Relaxed surfaces of WIrCrO6 (P42nm)

Miller indices refer to the conventional cell with roughly a = 4.6 Å, c = 9.0 Å. A slab's termination, or an adsorbate's site, needn't be the most stable one. Unless it was free, the lattice is the bulk crystal's, which may come from another functional.

A (110) slab with H2O added as an adsorbate (Cr12H2Ir12O73W12, net moment 2 μB), relaxed in r2SCAN+U with the first 36 atoms held:
111
Lattice="6.5472 0 0 0 17.9234 0 0 0 23.9478" pbc="T T F"
O 3.27 7.535 6.138
O 3.27 16.46 6.109
O 3.27 1.418 6.215
O 3.27 4.454 6.213
O 3.269 10.435 6.23
O 3.27 13.4 6.169
O 1.332 14.768 7.1
O 5.211 14.768 7.091
O 1.248 5.891 7.283
Cr 3.27 5.934 7.322
O 5.292 5.891 7.283
W 3.27 8.928 7.265
O 1.277 9.062 7.332
O 5.263 9.062 7.331
Cr 3.271 14.887 7.271
Ir 6.544 16.296 7.312
W 3.271 17.843 7.255
O 1.263 17.886 7.299
O 5.278 17.886 7.297
O 1.243 2.967 7.371
Ir 3.27 2.998 7.437
O 5.297 2.967 7.37
Ir 6.544 7.488 7.404
O 1.22 12.069 7.412
O 5.32 12.068 7.413
Cr 6.544 1.419 7.514
Ir 3.27 12.015 7.459
Cr 6.543 10.489 7.559
W 6.544 13.568 7.634
W 6.544 4.444 7.67
O 3.27 1.389 8.718
O 3.27 7.57 8.677
O 3.27 10.419 8.74
O 3.271 16.49 8.679
O 3.27 4.56 8.78
O 3.272 13.581 8.787
O 0.016 1.438 9.404
O 0.019 7.512 9.352
O 0.012 10.481 9.447
O 0.006 13.603 9.431
O 0.015 4.526 9.472
O 0.015 16.543 9.477
W 0.011 0.009 10.721
O 1.955 0.043 10.736
O 4.614 0.042 10.72
Cr 3.284 1.499 10.709
Ir 0.008 2.968 10.731
O 2.041 3.086 10.744
O 4.527 3.074 10.705
W 3.29 4.576 10.682
O 1.922 5.923 10.737
O 4.651 5.929 10.674
Cr 0.009 6.11 10.684
Ir 3.291 7.472 10.699
W 0.007 8.944 10.692
O 1.947 8.988 10.721
O 4.614 8.998 10.679
Cr 3.281 10.477 10.692
Ir 0.006 12.024 10.715
O 2.042 12.085 10.741
O 4.519 12.079 10.713
W 3.285 13.576 10.713
O 4.658 14.915 10.731
Cr 0.01 15.099 10.742
Ir 3.284 16.439 10.725
O 1.91 14.913 10.753
O 6.527 4.557 11.97
O 6.499 7.494 12.025
O 6.544 10.463 11.969
O 6.542 13.584 12.027
O 0.01 16.537 11.987
O 0.009 1.439 12.07
O 3.302 1.415 12.726
O 3.361 4.588 12.653
O 3.364 7.555 12.738
O 3.322 10.371 12.713
O 3.316 13.572 12.679
O 3.3 16.51 12.777
W 0.034 4.51 13.759
Cr 0.052 10.453 13.838
W 0.023 13.54 13.814
Cr 0.031 1.416 13.939
Ir 3.312 3.023 13.974
O 5.359 3.05 14.042
O 1.261 3.056 14.033
Ir 0.099 7.407 14.01
O 1.327 9.004 14.015
O 1.257 12.039 14.017
Ir 3.31 11.996 13.983
O 5.361 12.032 14.048
O 1.381 5.795 14.051
Cr 3.335 5.93 14.079
W 3.355 8.918 14.119
Ir 0.028 16.307 14.133
O 5.327 5.806 14.249
O 5.35 8.976 14.161
Cr 3.306 14.888 14.158
W 3.305 17.848 14.192
O 1.29 17.905 14.16
O 5.311 17.908 14.179
O 1.363 14.76 14.286
O 5.252 14.759 14.353
O 3.29 1.445 15.21
O 3.299 4.47 15.214
O 3.3 10.391 15.202
O 3.185 7.524 15.303
O 3.291 13.393 15.259
O 3.294 16.469 15.341
O 0.519 7.324 16.076
H 1.505 7.429 16.056
H 0.161 8.084 16.552

A (110) slab with H2O added as an adsorbate (Cr12H2Ir12O73W12, net moment 4 μB), relaxed in r2SCAN+U with the first 36 atoms held:
111
Lattice="6.5472 0 0 0 17.9234 0 0 0 23.9478" pbc="T T F"
O 3.27 7.535 6.138
O 3.27 16.46 6.109
O 3.27 1.418 6.215
O 3.27 4.454 6.213
O 3.269 10.435 6.23
O 3.27 13.4 6.169
O 1.332 14.768 7.1
O 5.211 14.768 7.091
O 1.248 5.891 7.283
Cr 3.27 5.934 7.322
O 5.292 5.891 7.283
W 3.27 8.928 7.265
O 1.277 9.062 7.332
O 5.263 9.062 7.331
Cr 3.271 14.887 7.271
Ir 6.544 16.296 7.312
W 3.271 17.843 7.255
O 1.263 17.886 7.299
O 5.278 17.886 7.297
O 1.243 2.967 7.371
Ir 3.27 2.998 7.437
O 5.297 2.967 7.37
Ir 6.544 7.488 7.404
O 1.22 12.069 7.412
O 5.32 12.068 7.413
Cr 6.544 1.419 7.514
Ir 3.27 12.015 7.459
Cr 6.543 10.489 7.559
W 6.544 13.568 7.634
W 6.544 4.444 7.67
O 3.27 1.389 8.718
O 3.27 7.57 8.677
O 3.27 10.419 8.74
O 3.271 16.49 8.679
O 3.27 4.56 8.78
O 3.272 13.581 8.787
O 0.009 7.523 9.343
O 0.009 1.455 9.42
O 0.01 10.44 9.428
O 0.009 13.611 9.433
O 0.008 4.542 9.47
O 0.019 16.542 9.524
W 0.005 0.021 10.714
O 1.945 0.055 10.742
O 4.613 0.06 10.704
Cr 3.28 1.515 10.707
Ir 0.005 2.992 10.734
O 2.038 3.093 10.736
O 4.521 3.092 10.718
W 3.281 4.595 10.688
O 1.905 5.933 10.706
O 4.656 5.934 10.688
Cr 0.007 6.118 10.663
Ir 3.281 7.461 10.703
W 0.008 8.949 10.698
O 1.946 8.975 10.712
O 4.616 8.975 10.701
Cr 3.282 10.467 10.703
Ir 0.007 11.997 10.69
O 2.041 12.073 10.721
O 4.523 12.065 10.697
W 3.285 13.557 10.72
O 4.647 14.919 10.736
Ir 3.286 16.458 10.723
O 1.921 14.915 10.777
Cr 0.007 15.084 10.799
O 0.002 4.591 11.976
O 0.005 7.507 12.011
O 0.008 10.444 11.96
O 6.541 13.53 11.973
O 6.539 1.46 12.061
O 6.514 16.576 12.081
O 3.315 1.445 12.725
O 3.301 4.608 12.651
O 3.294 7.515 12.743
O 3.293 10.35 12.703
O 3.328 13.541 12.661
O 3.338 16.575 12.763
W 0.019 4.56 13.764
W 0.028 13.431 13.765
Cr 0.039 1.51 13.924
Cr 0.023 10.41 13.852
O 1.258 3.106 14.025
Ir 3.301 3.056 13.984
Ir 0.022 7.383 13.979
O 1.266 11.934 14.032
O 5.333 11.937 14.035
Ir 3.302 11.968 13.978
O 1.329 0.12 14.118
O 5.348 3.103 14.056
Cr 3.295 5.944 14.105
O 1.287 8.946 14.062
W 3.296 8.901 14.143
O 5.302 8.947 14.068
O 1.318 14.854 14.089
Cr 3.321 14.91 14.092
Ir 0.072 16.451 14.078
O 5.316 0.096 14.232
O 1.332 5.825 14.224
O 5.258 5.825 14.234
O 5.343 14.864 14.202
W 3.331 17.908 14.174
O 3.296 1.483 15.236
O 3.292 4.481 15.241
O 3.29 10.376 15.213
O 3.294 13.423 15.2
O 3.292 7.511 15.291
O 3.196 16.508 15.334
O 0.427 16.327 16.132
H 1.409 16.388 16.174
H 0.063 17.073 16.625

A (110) slab with H2O added as an adsorbate (Cr12H2Ir12O73W12), relaxed in r2SCAN+U with the first 36 atoms held:
111
Lattice="6.5472 0 0 0 17.9234 0 0 0 23.9478" pbc="T T F"
O 3.27 7.535 6.138
O 3.27 16.46 6.109
O 3.27 1.418 6.215
O 3.27 4.454 6.213
O 3.269 10.435 6.23
O 3.27 13.4 6.169
O 1.332 14.768 7.1
O 5.211 14.768 7.091
O 1.248 5.891 7.283
Cr 3.27 5.934 7.322
O 5.292 5.891 7.283
W 3.27 8.928 7.265
O 1.277 9.062 7.332
O 5.263 9.062 7.331
Cr 3.271 14.887 7.271
Ir 6.544 16.296 7.312
W 3.271 17.843 7.255
O 1.263 17.886 7.299
O 5.278 17.886 7.297
O 1.243 2.967 7.371
Ir 3.27 2.998 7.437
O 5.297 2.967 7.37
Ir 6.544 7.488 7.404
O 1.22 12.069 7.412
O 5.32 12.068 7.413
Cr 6.544 1.419 7.514
Ir 3.27 12.015 7.459
Cr 6.543 10.489 7.559
W 6.544 13.568 7.634
W 6.544 4.444 7.67
O 3.27 1.389 8.718
O 3.27 7.57 8.677
O 3.27 10.419 8.74
O 3.271 16.49 8.679
O 3.27 4.56 8.78
O 3.272 13.581 8.787
O 6.544 1.429 9.407
O 0 7.501 9.371
O 0 10.487 9.439
O 6.543 13.619 9.428
O 6.546 16.528 9.446
O 0.002 4.526 9.473
O 1.943 0.019 10.713
O 4.596 0.017 10.707
Cr 3.272 1.465 10.701
O 2.009 3.071 10.723
O 4.536 3.068 10.716
W 3.274 4.491 10.699
O 1.969 5.943 10.711
O 4.581 5.944 10.704
Ir 3.275 7.516 10.684
O 1.94 9.021 10.686
O 4.606 9.025 10.679
W 6.546 8.952 10.675
Cr 3.271 10.51 10.677
Ir 6.544 12.038 10.711
O 2.032 12.095 10.718
O 4.509 12.095 10.716
W 3.27 13.598 10.717
O 1.884 14.916 10.74
O 4.655 14.918 10.736
Cr 6.543 15.124 10.731
Ir 3.27 16.42 10.725
W 6.544 17.917 10.708
Ir 6.545 2.98 10.761
Cr 0.002 6.035 10.761
O 6.533 1.424 12.043
O 6.543 4.543 12.031
O 6.537 7.515 12.006
O 6.543 10.473 11.958
O 6.54 13.602 12.019
O 6.542 16.544 11.999
O 3.284 4.549 12.626
O 3.29 7.565 12.646
O 3.28 1.357 12.692
O 3.276 10.404 12.676
O 3.274 13.57 12.679
O 3.272 16.48 12.772
Cr 6.544 10.495 13.831
W 6.543 13.578 13.81
Cr 6.543 1.459 13.91
Ir 3.271 2.995 13.929
O 1.333 5.918 13.881
Cr 3.273 6.051 13.882
Ir 6.545 7.469 13.948
O 1.246 3.045 13.957
O 5.295 3.073 14.016
W 0.015 4.518 14.002
O 5.219 5.894 13.991
O 1.278 9.052 14.039
Ir 3.27 12.019 13.996
O 1.218 12.065 14.034
O 5.322 12.064 14.038
W 3.271 9.082 14.149
O 5.265 9.055 14.072
Cr 3.271 14.921 14.142
Ir 6.544 16.335 14.14
O 1.257 0.007 14.158
O 5.28 0.005 14.171
W 3.271 17.893 14.177
O 1.332 14.787 14.307
O 5.211 14.786 14.321
O 3.261 7.576 15.122
O 3.264 1.456 15.227
O 3.185 4.58 15.251
O 3.262 10.452 15.33
O 3.268 13.423 15.254
O 3.266 16.487 15.305
O 0.124 4.631 15.918
H 3.935 4.555 15.858
H 1.013 4.593 16.295

A (110) slab with H2O added as an adsorbate (Cr12H2Ir12O73W12, net moment 0.2 μB), relaxed in r2SCAN+U with the first 36 atoms held:
111
Lattice="6.5472 0 0 0 17.9234 0 0 0 23.9478" pbc="T T F"
O 3.27 7.535 6.138
O 3.27 16.46 6.109
O 3.27 1.418 6.215
O 3.27 4.454 6.213
O 3.269 10.435 6.23
O 3.27 13.4 6.169
O 1.332 14.768 7.1
O 5.211 14.768 7.091
O 1.248 5.891 7.283
Cr 3.27 5.934 7.322
O 5.292 5.891 7.283
W 3.27 8.928 7.265
O 1.277 9.062 7.332
O 5.263 9.062 7.331
Cr 3.271 14.887 7.271
Ir 6.544 16.296 7.312
W 3.271 17.843 7.255
O 1.263 17.886 7.299
O 5.278 17.886 7.297
O 1.243 2.967 7.371
Ir 3.27 2.998 7.437
O 5.297 2.967 7.37
Ir 6.544 7.488 7.404
O 1.22 12.069 7.412
O 5.32 12.068 7.413
Cr 6.544 1.419 7.514
Ir 3.27 12.015 7.459
Cr 6.543 10.489 7.559
W 6.544 13.568 7.634
W 6.544 4.444 7.67
O 3.27 1.389 8.718
O 3.27 7.57 8.677
O 3.27 10.419 8.74
O 3.271 16.49 8.679
O 3.27 4.56 8.78
O 3.272 13.581 8.787
O 6.54 7.534 9.347
O 6.537 1.431 9.424
O 6.54 10.491 9.444
O 6.536 13.608 9.431
O 6.54 4.54 9.469
O 6.531 16.483 9.465
O 1.933 0.038 10.699
O 4.597 0.036 10.714
Cr 3.266 1.493 10.7
Ir 6.541 2.973 10.726
O 2.023 3.083 10.72
O 4.511 3.083 10.727
W 3.267 4.571 10.685
O 1.906 5.932 10.696
O 4.631 5.93 10.704
Cr 6.542 6.117 10.663
Ir 3.269 7.48 10.695
O 1.938 8.998 10.697
O 4.602 9 10.705
W 6.545 8.985 10.685
Cr 3.272 10.496 10.69
O 2.027 12.081 10.711
O 4.508 12.085 10.725
W 3.263 13.573 10.709
O 1.894 14.91 10.744
Ir 3.262 16.439 10.712
W 6.538 17.857 10.699
Ir 6.541 12.054 10.754
O 4.631 14.909 10.764
Cr 6.537 15.041 10.821
O 6.544 1.421 12.027
O 6.545 4.578 11.97
O 6.545 7.521 11.994
O 0.005 10.469 11.968
O 0.004 16.528 12.024
O 0.004 13.555 12.11
O 3.257 1.415 12.72
O 3.258 4.593 12.655
O 3.262 7.544 12.733
O 3.243 10.432 12.664
O 3.242 13.55 12.655
O 3.238 16.547 12.749
W 6.538 4.518 13.755
Cr 6.538 10.496 13.837
Cr 6.536 1.427 13.905
Ir 3.263 11.952 13.904
Ir 3.263 3.031 13.976
O 1.218 3.068 14.027
O 5.308 3.068 14.017
Ir 6.535 7.422 13.955
O 5.261 8.989 14.04
O 1.236 12.025 14.023
O 5.287 12.008 13.958
O 5.14 14.871 13.991
Cr 3.258 14.994 13.984
Cr 3.262 5.92 14.098
W 3.26 8.853 14.149
O 1.262 8.985 14.056
W 6.525 13.602 14.052
O 1.379 14.846 14.149
O 1.255 0.018 14.232
O 5.268 0.015 14.186
O 1.279 5.822 14.201
O 5.243 5.82 14.188
Ir 6.536 16.339 14.15
W 3.26 17.911 14.199
O 3.267 10.381 15.142
O 3.265 4.463 15.224
O 3.272 1.474 15.255
O 3.265 7.5 15.316
O 3.345 13.449 15.282
O 3.28 16.481 15.279
H 2.632 13.373 15.928
O 6.407 13.479 15.958
H 5.523 13.384 16.335

A (110) slab with NH3 added as an adsorbate (Cr12H3Ir12NO72W12, net moment 2 μB), relaxed in r2SCAN+U with the first 36 atoms held:
112
Lattice="6.5472 0 0 0 17.9234 0 0 0 23.9478" pbc="T T F"
O 3.27 7.535 6.138
O 3.27 16.46 6.109
O 3.27 1.418 6.215
O 3.27 4.454 6.213
O 3.269 10.435 6.23
O 3.27 13.4 6.169
O 1.332 14.768 7.1
O 5.211 14.768 7.091
O 1.248 5.891 7.283
Cr 3.27 5.934 7.322
O 5.292 5.891 7.283
W 3.27 8.928 7.265
O 1.277 9.062 7.332
O 5.263 9.062 7.331
Cr 3.271 14.887 7.271
Ir 6.544 16.296 7.312
W 3.271 17.843 7.255
O 1.263 17.886 7.299
O 5.278 17.886 7.297
O 1.243 2.967 7.371
Ir 3.27 2.998 7.437
O 5.297 2.967 7.37
Ir 6.544 7.488 7.404
O 1.22 12.069 7.412
O 5.32 12.068 7.413
Cr 6.544 1.419 7.514
Ir 3.27 12.015 7.459
Cr 6.543 10.489 7.559
W 6.544 13.568 7.634
W 6.544 4.444 7.67
O 3.27 1.389 8.718
O 3.27 7.57 8.677
O 3.27 10.419 8.74
O 3.271 16.49 8.679
O 3.27 4.56 8.78
O 3.272 13.581 8.787
O 6.535 7.509 9.349
O 6.536 1.439 9.405
O 6.536 10.481 9.446
O 6.54 13.603 9.431
O 6.537 4.526 9.472
O 6.536 16.542 9.476
O 1.934 0.043 10.724
O 4.595 0.043 10.731
W 6.538 0.007 10.719
Cr 3.265 1.5 10.709
Ir 6.54 2.968 10.729
O 2.022 3.078 10.716
O 4.507 3.082 10.735
W 3.263 4.578 10.682
O 1.898 5.927 10.696
O 4.628 5.925 10.718
Cr 6.538 6.114 10.68
Ir 3.261 7.472 10.7
W 6.537 8.938 10.691
O 1.932 8.994 10.692
O 4.597 8.991 10.706
Cr 3.264 10.475 10.695
Ir 6.541 12.024 10.714
O 2.026 12.081 10.717
O 4.506 12.084 10.734
W 3.264 13.572 10.713
O 1.892 14.914 10.737
O 4.637 14.912 10.748
Cr 6.538 15.098 10.742
Ir 3.265 16.44 10.724
O 0.005 4.562 11.966
O 0.007 7.492 12.017
O 6.543 10.46 11.964
O 0.001 13.584 12.026
O 6.536 16.536 11.987
O 6.539 1.438 12.068
O 3.255 1.416 12.728
O 3.237 4.584 12.658
O 3.237 7.546 12.742
O 3.249 10.373 12.711
O 3.248 13.568 12.681
O 3.258 16.508 12.776
W 6.528 4.498 13.751
Cr 6.526 10.453 13.832
W 6.531 13.538 13.812
Cr 6.529 1.407 13.936
O 1.207 3.045 14.04
Ir 3.254 3.017 13.978
O 5.304 3.049 14.039
Ir 6.514 7.412 14.046
O 1.203 12.034 14.04
Ir 3.254 11.99 13.984
O 5.307 12.036 14.025
Cr 3.245 5.923 14.088
W 3.244 8.91 14.13
O 1.234 8.993 14.123
O 5.259 8.999 14.068
Ir 6.527 16.3 14.13
O 1.255 5.787 14.241
O 5.221 5.788 14.153
Cr 3.251 14.88 14.161
W 3.254 17.839 14.192
O 1.246 17.901 14.175
O 5.266 17.9 14.16
O 1.306 14.755 14.349
O 5.195 14.755 14.302
O 3.262 1.435 15.213
O 3.262 4.46 15.228
O 3.262 10.388 15.21
O 3.292 7.516 15.303
O 3.263 13.387 15.262
O 3.259 16.465 15.346
N 6.372 7.428 16.103
H 5.378 7.404 16.341
H 0.297 6.643 16.545
H 0.234 8.276 16.487

A (110) slab with NH3 added as an adsorbate (Cr12H3Ir12NO72W12), relaxed in r2SCAN+U with the first 36 atoms held:
112
Lattice="6.5472 0 0 0 17.9234 0 0 0 23.9478" pbc="T T F"
O 3.27 7.535 6.138
O 3.27 16.46 6.109
O 3.27 1.418 6.215
O 3.27 4.454 6.213
O 3.269 10.435 6.23
O 3.27 13.4 6.169
O 1.332 14.768 7.1
O 5.211 14.768 7.091
O 1.248 5.891 7.283
Cr 3.27 5.934 7.322
O 5.292 5.891 7.283
W 3.27 8.928 7.265
O 1.277 9.062 7.332
O 5.263 9.062 7.331
Cr 3.271 14.887 7.271
Ir 6.544 16.296 7.312
W 3.271 17.843 7.255
O 1.263 17.886 7.299
O 5.278 17.886 7.297
O 1.243 2.967 7.371
Ir 3.27 2.998 7.437
O 5.297 2.967 7.37
Ir 6.544 7.488 7.404
O 1.22 12.069 7.412
O 5.32 12.068 7.413
Cr 6.544 1.419 7.514
Ir 3.27 12.015 7.459
Cr 6.543 10.489 7.559
W 6.544 13.568 7.634
W 6.544 4.444 7.67
O 3.27 1.389 8.718
O 3.27 7.57 8.677
O 3.27 10.419 8.74
O 3.271 16.49 8.679
O 3.27 4.56 8.78
O 3.272 13.581 8.787
O 6.543 1.429 9.406
O 6.542 7.501 9.371
O 6.541 10.487 9.438
O 6.543 13.62 9.427
O 0 16.528 9.445
O 0 4.526 9.473
O 1.945 0.018 10.711
O 4.597 0.015 10.702
Cr 3.273 1.464 10.699
O 2.009 3.067 10.722
O 4.537 3.072 10.722
W 3.272 4.49 10.701
O 1.966 5.944 10.71
O 4.574 5.942 10.71
Ir 3.267 7.517 10.686
O 1.934 9.026 10.68
O 4.601 9.022 10.684
W 6.545 8.95 10.671
Cr 3.269 10.511 10.676
Ir 6.543 12.039 10.71
O 2.031 12.097 10.717
O 4.508 12.094 10.716
W 3.271 13.598 10.717
O 1.885 14.916 10.741
O 4.657 14.917 10.736
Cr 6.544 15.125 10.731
Ir 3.271 16.418 10.725
W 6.544 17.919 10.704
Ir 0.001 2.983 10.764
Cr 6.541 6.029 10.768
O 6.531 1.423 12.04
O 0 4.544 12.034
O 0.003 7.515 12.002
O 6.545 10.473 11.955
O 6.541 13.602 12.018
O 6.542 16.546 11.998
O 3.269 4.546 12.631
O 3.286 1.347 12.69
O 3.255 7.567 12.65
O 3.263 10.408 12.676
O 3.276 13.57 12.68
O 3.282 16.476 12.772
Cr 6.541 10.505 13.827
W 6.546 13.582 13.809
Cr 0.02 1.451 13.903
O 1.261 3.03 13.938
Ir 3.283 2.987 13.931
O 5.227 5.917 13.889
Cr 3.28 6.046 13.889
Ir 6.535 7.49 13.942
O 5.308 3.064 14.046
W 0.003 4.505 14.03
O 1.312 5.913 14.014
O 5.257 9.066 14.037
Ir 3.271 12.02 13.997
O 1.218 12.069 14.041
O 5.321 12.07 14.033
O 1.274 9.068 14.072
W 3.264 9.088 14.148
Cr 3.277 14.92 14.142
Ir 0.006 16.331 14.139
O 1.27 0 14.154
O 5.292 0.004 14.174
W 3.289 17.893 14.174
O 1.34 14.786 14.304
O 5.217 14.787 14.33
O 3.28 7.581 15.124
O 3.272 1.452 15.237
O 3.315 4.569 15.239
O 3.275 10.453 15.335
O 3.273 13.423 15.257
O 3.273 16.487 15.303
H 2.528 4.519 15.797
N 0.05 4.607 16.013
H 0.385 5.403 16.536
H 5.967 4.06 16.586

A (110) slab with NH3 added as an adsorbate (Cr12H3Ir12NO72W12, net moment 4 μB), relaxed in r2SCAN+U with the first 36 atoms held:
112
Lattice="6.5472 0 0 0 17.9234 0 0 0 23.9478" pbc="T T F"
O 3.27 7.535 6.138
O 3.27 16.46 6.109
O 3.27 1.418 6.215
O 3.27 4.454 6.213
O 3.269 10.435 6.23
O 3.27 13.4 6.169
O 1.332 14.768 7.1
O 5.211 14.768 7.091
O 1.248 5.891 7.283
Cr 3.27 5.934 7.322
O 5.292 5.891 7.283
W 3.27 8.928 7.265
O 1.277 9.062 7.332
O 5.263 9.062 7.331
Cr 3.271 14.887 7.271
Ir 6.544 16.296 7.312
W 3.271 17.843 7.255
O 1.263 17.886 7.299
O 5.278 17.886 7.297
O 1.243 2.967 7.371
Ir 3.27 2.998 7.437
O 5.297 2.967 7.37
Ir 6.544 7.488 7.404
O 1.22 12.069 7.412
O 5.32 12.068 7.413
Cr 6.544 1.419 7.514
Ir 3.27 12.015 7.459
Cr 6.543 10.489 7.559
W 6.544 13.568 7.634
W 6.544 4.444 7.67
O 3.27 1.389 8.718
O 3.27 7.57 8.677
O 3.27 10.419 8.74
O 3.271 16.49 8.679
O 3.27 4.56 8.78
O 3.272 13.581 8.787
O 0 7.505 9.338
O 0.001 1.451 9.412
O 0.001 10.482 9.432
O 0 13.612 9.434
O 0 4.508 9.471
O 0.005 16.552 9.527
W 0.001 0.043 10.72
O 1.937 0.05 10.733
O 4.61 0.052 10.72
Cr 3.274 1.51 10.704
O 2.034 3.08 10.74
O 4.513 3.079 10.734
W 3.273 4.593 10.695
O 1.905 5.924 10.703
O 4.642 5.925 10.696
Cr -0.001 6.106 10.671
Ir 3.273 7.468 10.705
W 0 8.927 10.666
O 1.946 8.993 10.691
O 4.6 8.993 10.687
Cr 3.273 10.466 10.705
Ir 6.546 12.01 10.701
O 2.029 12.083 10.721
O 4.517 12.078 10.711
W 3.275 13.555 10.705
O 4.64 14.917 10.746
Ir 3.276 16.452 10.722
Ir 6.546 2.976 10.751
O 1.91 14.914 10.765
Cr 0 15.096 10.778
O 6.547 7.491 11.945
O 6.544 4.585 11.994
O 0 10.439 11.954
O 6.535 13.552 12.004
O 6.542 1.444 12.092
O 6.534 16.554 12.056
O 3.283 1.402 12.731
O 3.281 4.593 12.671
O 3.276 10.379 12.71
O 3.296 13.551 12.668
O 3.278 7.527 12.758
O 3.292 16.534 12.765
W 0.002 4.589 13.789
Cr 0.004 10.348 13.836
W 0.005 13.437 13.786
Cr 0.007 1.509 13.948
Ir 3.278 3.034 13.998
O 1.24 12 14.017
Ir 3.281 11.967 13.971
O 5.32 11.996 14.018
O 1.226 3.085 14.052
O 5.333 3.083 14.064
Cr 3.278 5.911 14.147
Ir 0.004 7.319 14.105
O 1.269 8.922 14.117
O 5.286 8.921 14.119
Cr 3.284 14.888 14.102
Ir 0.02 16.396 14.096
O 5.296 0.047 14.206
O 1.274 0.06 14.161
W 3.276 8.856 14.169
O 1.298 14.755 14.181
O 5.286 14.758 14.248
W 3.287 17.891 14.168
O 1.339 5.787 14.312
O 5.216 5.786 14.321
O 3.277 1.446 15.247
O 3.277 10.378 15.19
O 3.276 13.409 15.226
O 3.274 4.434 15.269
O 3.273 7.496 15.336
O 3.235 16.474 15.316
N 0.13 16.346 16.141
H 1.112 16.272 16.414
H 6.156 15.56 16.526
H 6.283 17.192 16.546

A (110) slab with NH3 added as an adsorbate (Cr12H3Ir12NO72W12, net moment 2 μB), relaxed in r2SCAN+U with the first 36 atoms held:
112
Lattice="6.5472 0 0 0 17.9234 0 0 0 23.9478" pbc="T T F"
O 3.27 7.535 6.138
O 3.27 16.46 6.109
O 3.27 1.418 6.215
O 3.27 4.454 6.213
O 3.269 10.435 6.23
O 3.27 13.4 6.169
O 1.332 14.768 7.1
O 5.211 14.768 7.091
O 1.248 5.891 7.283
Cr 3.27 5.934 7.322
O 5.292 5.891 7.283
W 3.27 8.928 7.265
O 1.277 9.062 7.332
O 5.263 9.062 7.331
Cr 3.271 14.887 7.271
Ir 6.544 16.296 7.312
W 3.271 17.843 7.255
O 1.263 17.886 7.299
O 5.278 17.886 7.297
O 1.243 2.967 7.371
Ir 3.27 2.998 7.437
O 5.297 2.967 7.37
Ir 6.544 7.488 7.404
O 1.22 12.069 7.412
O 5.32 12.068 7.413
Cr 6.544 1.419 7.514
Ir 3.27 12.015 7.459
Cr 6.543 10.489 7.559
W 6.544 13.568 7.634
W 6.544 4.444 7.67
O 3.27 1.389 8.718
O 3.27 7.57 8.677
O 3.27 10.419 8.74
O 3.271 16.49 8.679
O 3.27 4.56 8.78
O 3.272 13.581 8.787
O 0.001 7.509 9.349
O 6.546 1.439 9.405
O 6.546 10.48 9.447
O 6.544 13.603 9.431
O 6.546 4.527 9.471
O 6.546 16.541 9.476
O 1.942 0.043 10.728
O 4.602 0.043 10.726
W 6.546 0.006 10.718
Cr 3.272 1.5 10.71
Ir 6.545 2.969 10.728
O 2.029 3.081 10.728
O 4.515 3.079 10.722
W 3.273 4.578 10.682
O 1.908 5.925 10.713
O 4.638 5.926 10.703
Cr 6.545 6.115 10.681
Ir 3.273 7.471 10.7
W 6.546 8.937 10.691
O 1.939 8.991 10.703
O 4.605 8.992 10.697
Cr 3.272 10.475 10.696
Ir 6.545 12.024 10.713
O 2.032 12.082 10.726
O 4.511 12.082 10.724
W 3.272 13.573 10.712
O 1.899 14.913 10.743
O 4.645 14.913 10.741
Cr 6.545 15.097 10.742
Ir 3.272 16.439 10.724
O 6.539 4.563 11.966
O 6.538 7.492 12.02
O 6.543 10.461 11.963
O 6.544 13.584 12.026
O 6.545 16.537 11.988
O 6.545 1.439 12.066
O 3.274 1.415 12.728
O 3.284 4.583 12.658
O 3.283 7.547 12.742
O 3.278 10.372 12.711
O 3.275 13.57 12.681
O 3.274 16.509 12.775
W 0.003 4.494 13.75
Cr 0.002 10.453 13.831
W 0.001 13.536 13.813
Cr 0 1.406 13.933
O 1.228 3.046 14.039
Ir 3.277 3.015 13.978
O 5.323 3.044 14.04
Ir 0.005 7.412 14.047
O 1.224 12.034 14.032
Ir 3.275 11.99 13.983
O 5.326 12.034 14.036
Cr 3.278 5.923 14.089
W 3.276 8.908 14.132
O 1.265 8.997 14.083
O 5.291 8.994 14.112
Ir 0 16.299 14.13
O 1.298 5.787 14.179
O 5.265 5.787 14.215
Cr 3.275 14.88 14.161
W 3.274 17.837 14.192
O 1.264 17.899 14.165
O 5.284 17.899 14.167
O 1.328 14.755 14.331
O 5.221 14.754 14.334
O 3.273 1.434 15.212
O 3.275 4.458 15.229
O 3.274 10.389 15.21
O 3.253 7.514 15.304
O 3.273 13.386 15.262
O 3.273 16.465 15.348
N 0.052 7.419 16.108
H 1.02 7.416 16.43
H 6.11 6.618 16.503
H 6.135 8.252 16.462
